Relaxed structures from a DFT study of AsH3 adsorbed on amorphous SiO2 with 4.1 Si-CH3 per nm²

They can include metastable forms and reference structures, such as a clean host or a free molecule. Learned potentials proposed many of the starting structures, and made any amorphous part.

A slab (AsC6H27O54Si29), relaxed in r2SCAN+rVV10 with the first 34 atoms held:
117
Lattice="12.0481 0 0 -0.1842 12.0409 0 0 0 28" pbc="T T F"
H 6.495 8.504 5
H 1.397 2.37 5.221
H 5.891 4.253 5.189
H 11.44 11.547 5.236
O 0.269 11.591 5.618
O 0.771 2.226 5.933
O 8.161 3.645 6.092
H 10.633 4.226 6.212
Si 6.606 3.958 6.436
Si 6.571 8.685 6.449
Si 0.771 0.764 6.654
O 7.192 10.182 6.744
H 2.94 4.14 6.884
Si 9.444 3.98 7.027
O 5.941 2.668 7.147
O 7.549 7.546 7.092
O 5.076 8.57 7.086
O 2.237 0.405 7.21
O 6.488 5.182 7.481
O 9.145 0.083 7.704
O 11.695 0.874 7.784
O 9.067 5.368 7.81
O 3.884 10.753 7.875
O 9.703 2.679 7.951
Si 7.654 6.183 7.968
Si 7.948 10.878 8
Si 3.326 0.06 8.346
Si 10.2 1.178 8.301
Si 4.285 9.267 8.312
O 8.806 9.659 8.647
O 2.967 8.441 8.835
O 6.863 11.426 9.101
O 5.329 9.28 9.562
O 2.308 11.819 9.685
Si 2.997 4.309 8.334
O 2.998 5.903 8.478
O 4.47 1.163 8.659
Si 5.356 2.518 8.666
O 4.362 3.741 8.987
O 1.772 3.644 9.166
O 7.33 6.455 9.527
Si 2.852 7.031 9.595
O 6.51 2.624 9.818
O 10.335 1.088 9.901
Si 9.222 9.485 10.204
O 1.423 6.813 10.337
O 10.702 10.046 10.437
O 11.704 3.279 10.581
O 4.146 7.032 10.586
Si 1.275 3.345 10.68
O 9.044 7.974 10.716
Si 7.105 11.456 10.711
O 9.017 3.142 10.822
Si 10.44 2.335 10.933
Si 4.983 8.4 10.918
Si 7.571 2.407 11.028
Si 7.705 7.087 10.964
Si 2.023 0.322 11.127
O 7.926 0.84 11.063
O 8.202 10.355 11.093
O 1.969 1.956 11.193
O 0.336 11.86 11.353
O 6.425 7.96 11.513
O 1.657 4.595 11.683
Si 11.46 10.609 11.745
O 5.885 11.229 11.747
Si 1.172 6.159 11.807
O 3.976 9.255 11.852
O 8.065 5.988 12.07
O 0.343 9.362 12.184
O 2.792 11.669 12.244
O 10.743 1.77 12.404
O 11.722 6.207 12.44
O 7.055 2.721 12.541
O 1.955 7.205 12.797
Si 3.383 10.315 12.932
O 10.417 11.191 12.862
H 3.862 2.577 13.201
H 10.405 4.321 13.154
H 8.934 3.441 13.288
Si 1.166 8.555 13.322
Si 5.996 11.195 13.409
Si 10.329 0.65 13.501
Si 8.572 5.837 13.623
C 9.49 4.24 13.742
H 7.097 9.071 13.706
H 8.311 10.338 13.709
O 8.768 0.965 13.845
O 6.219 0.674 13.939
Si 7.361 1.808 13.898
O 2.269 9.588 13.863
O 4.562 10.674 13.947
Si 11.324 6.655 14
O 9.73 6.955 13.999
C 7.31 10.085 14.045
H 1.862 2.731 14.057
O 0.058 8.051 14.38
H 6.302 5.41 14.455
As 3.282 2.908 14.559
H 6.736 7.11 14.609
C 7.112 6.091 14.724
H 0.362 0.65 14.786
H 9.76 3.965 14.759
H 11.975 4.399 14.858
C 11.355 0.812 15.016
H 3.366 1.459 14.999
H 7.285 10.093 15.138
C 11.963 5.422 15.227
H 11.253 1.802 15.465
C 7.159 2.742 15.469
H 6.165 3.191 15.507
H 0.941 5.701 15.478
H 7.89 3.519 15.665
H 11.061 0.069 15.761
H 7.354 5.943 15.778
H 11.384 5.447 16.153
H 7.213 2.008 16.276

A slab (AsC6H27O54Si29), relaxed in r2SCAN+rVV10 with the first 34 atoms held:
117
Lattice="12.0481 0 0 -0.1842 12.0409 0 0 0 28" pbc="T T F"
H 6.495 8.504 5
H 1.397 2.37 5.221
H 5.891 4.253 5.189
H 11.44 11.547 5.236
O 0.269 11.591 5.618
O 0.771 2.226 5.933
O 8.161 3.645 6.092
H 10.633 4.226 6.212
Si 6.606 3.958 6.436
Si 6.571 8.685 6.449
Si 0.771 0.764 6.654
O 7.192 10.182 6.744
H 2.94 4.14 6.884
Si 9.444 3.98 7.027
O 5.941 2.668 7.147
O 7.549 7.546 7.092
O 5.076 8.57 7.086
O 2.237 0.405 7.21
O 6.488 5.182 7.481
O 9.145 0.083 7.704
O 11.695 0.874 7.784
O 9.067 5.368 7.81
O 3.884 10.753 7.875
O 9.703 2.679 7.951
Si 7.654 6.183 7.968
Si 7.948 10.878 8
Si 3.326 0.06 8.346
Si 10.2 1.178 8.301
Si 4.285 9.267 8.312
O 8.806 9.659 8.647
O 2.967 8.441 8.835
O 6.863 11.426 9.101
O 5.329 9.28 9.562
O 2.308 11.819 9.685
Si 2.997 4.309 8.334
O 2.998 5.903 8.478
O 4.47 1.163 8.659
Si 5.356 2.518 8.666
O 4.362 3.741 8.987
O 1.772 3.644 9.166
O 7.33 6.455 9.527
Si 2.852 7.031 9.595
O 6.511 2.623 9.817
O 10.335 1.088 9.901
Si 9.222 9.485 10.204
O 1.423 6.813 10.337
O 10.702 10.046 10.437
O 11.704 3.28 10.581
O 4.146 7.032 10.587
Si 1.275 3.346 10.681
O 9.044 7.974 10.716
Si 7.105 11.456 10.711
O 9.016 3.142 10.822
Si 10.44 2.335 10.933
Si 4.983 8.4 10.918
Si 7.571 2.407 11.027
Si 7.705 7.087 10.963
Si 2.023 0.322 11.127
O 7.926 0.84 11.063
O 8.201 10.355 11.093
O 1.969 1.956 11.192
O 0.336 11.86 11.354
O 6.425 7.96 11.513
O 1.658 4.595 11.683
Si 11.459 10.609 11.746
O 5.884 11.229 11.747
Si 1.172 6.159 11.807
O 3.975 9.255 11.852
O 8.064 5.989 12.07
O 0.341 9.363 12.187
O 2.792 11.669 12.244
O 10.743 1.772 12.405
O 11.723 6.206 12.441
O 7.054 2.721 12.54
O 1.955 7.205 12.797
Si 3.383 10.315 12.932
O 10.416 11.192 12.862
H 3.86 2.563 13.211
H 10.403 4.321 13.158
H 8.93 3.444 13.285
Si 1.166 8.555 13.323
Si 5.996 11.194 13.409
Si 10.328 0.652 13.502
Si 8.571 5.839 13.623
C 9.487 4.242 13.743
H 7.1 9.072 13.701
H 8.312 10.341 13.712
O 8.768 0.968 13.846
O 6.219 0.674 13.939
Si 7.36 1.81 13.897
O 2.269 9.588 13.864
O 4.562 10.673 13.947
Si 11.324 6.655 14.001
O 9.73 6.957 13.997
C 7.31 10.085 14.045
H 1.854 2.71 14.055
O 0.059 8.049 14.382
H 6.303 5.412 14.46
As 3.27 2.896 14.565
H 6.733 7.114 14.604
C 7.111 6.096 14.724
H 0.36 0.637 14.79
H 9.754 3.963 14.76
H 11.978 4.399 14.854
C 11.354 0.812 15.017
H 3.359 1.449 15.011
H 7.284 10.089 15.137
C 11.956 5.42 15.229
H 11.262 1.806 15.46
C 7.153 2.746 15.466
H 6.155 3.186 15.503
H 0.929 5.703 15.494
H 7.877 3.529 15.66
H 11.05 0.077 15.766
H 7.354 5.955 15.778
H 11.366 5.436 16.148
H 7.212 2.014 16.276
